Relaxed point defects in MgAl2C2 (P-3m1)

Each is one defect in a periodic cell, named by the atoms that it adds and removes. Nearby atoms may have rearranged, and its site needn't be the most stable one. Unless it was free, the lattice is the bulk crystal's, which may come from another functional.

One interstitial H atom (Al8C8HMg4), relaxed in r2SCAN with the lattice free:
21
Lattice="0 0 -5.814 -3.3946 -5.8796 0 -3.3946 5.8796 0" pbc="T T T"
H -3.388 -3.884 -5.366
C -3.388 -3.884 -4.231
C -5.095 -0.95 -4.237
C -1.681 -0.95 -4.237
C -3.388 2.006 -4.237
Al -3.388 -1.902 -3.745
Al -5.066 1.004 -3.745
Al -1.71 1.004 -3.745
Al -3.388 3.955 -3.719
Al -5.078 -0.94 -2.048
Al -1.699 -0.94 -2.048
Al -3.388 1.986 -2.048
Al -3.388 -3.884 -1.923
C -3.388 -1.924 -1.589
C -5.085 1.015 -1.589
C -1.691 1.015 -1.589
C -3.388 3.955 -1.563
Mg -3.388 0.035 -0.003
Mg -4.95 3.053 -0.007
Mg -1.827 3.053 -0.007
Mg -3.388 5.758 -0.007
